Relaxed point defects in Nb5MoC6 (Cmcm)

Each is one defect in a periodic cell, named by the atoms that it adds and removes. Nearby atoms may have rearranged, and its site needn't be the most stable one. Unless it was free, the lattice is the bulk crystal's, which may come from another functional.

O in place of one C atom (C35Mo6Nb30O), relaxed in r2SCAN:
72
Lattice="9.3791 0 0 -4.6896 -8.1243 0 0 0 -10.4352" pbc="T T T"
Nb -1.579 -8.115 -10.423
Nb 3.122 -5.417 -10.408
Nb 1.537 -2.728 -10.401
Nb 4.693 -2.718 -10.423
Nb 6.242 -0.002 -10.407
Nb 9.372 -0.01 -10.408
O -1.679 -4.581 -9.283
C -3.14 -7.2 -9.155
C -0.008 -7.224 -9.163
C 4.699 -4.535 -9.166
C 6.25 -1.813 -9.153
C 3.135 -7.217 -9.126
C 1.518 -4.511 -9.137
C -0.019 -1.843 -9.147
C 3.139 -1.798 -9.144
Nb -1.57 -6.327 -7.791
Nb 1.55 -6.309 -7.826
Mo 4.712 -6.308 -7.83
Nb 3.145 -3.614 -7.826
Nb 6.243 -3.614 -7.792
Nb 1.57 -0.885 -7.825
Mo 4.7 -0.9 -7.826
Nb 7.818 -0.919 -7.828
Mo 0.091 -3.559 -7.682
C -1.529 -4.493 -6.582
C -3.115 -7.212 -6.501
C -0.016 -7.234 -6.494
C 3.144 -7.211 -6.505
C 1.581 -4.501 -6.482
C 4.704 -4.51 -6.491
C 0.018 -1.797 -6.472
C 3.15 -1.792 -6.498
C 6.234 -1.814 -6.505
Nb -1.557 -8.123 -5.202
Nb 1.567 -8.12 -5.214
Nb -3.092 -5.399 -5.235
Nb -0.003 -5.399 -5.234
Nb 3.129 -5.403 -5.214
Nb -1.554 -2.717 -5.233
Nb 1.575 -2.703 -5.224
Nb 4.695 -2.703 -5.2
Nb 0.01 -0.005 -5.216
C 4.698 -6.299 -3.954
C -1.548 -6.323 -3.926
C 1.55 -6.324 -3.94
C 0.008 -3.591 -3.939
C 3.141 -3.611 -3.922
C 6.245 -3.618 -3.926
C 1.562 -0.91 -3.922
C 4.688 -0.89 -3.933
C 7.83 -0.911 -3.939
Nb -3.132 -7.228 -2.611
Mo -0.01 -7.227 -2.609
Nb 3.117 -7.226 -2.578
Nb -1.564 -4.514 -2.594
Nb 1.57 -4.511 -2.612
Mo 4.684 -4.51 -2.605
Mo 0.009 -1.804 -2.609
Nb 3.126 -1.807 -2.596
Nb 6.246 -1.805 -2.612
C -1.557 -6.335 -1.286
C 1.544 -6.335 -1.293
C 4.657 -6.319 -1.299
C 0.001 -3.597 -1.273
C 3.133 -3.617 -1.269
C 6.231 -3.616 -1.286
C 1.547 -0.916 -1.27
C 4.684 -0.89 -1.262
C 7.824 -0.91 -1.292
Nb 0.081 -5.466 -0.091
Nb 6.162 -5.467 -0.107
Nb 7.813 -2.613 -0.088
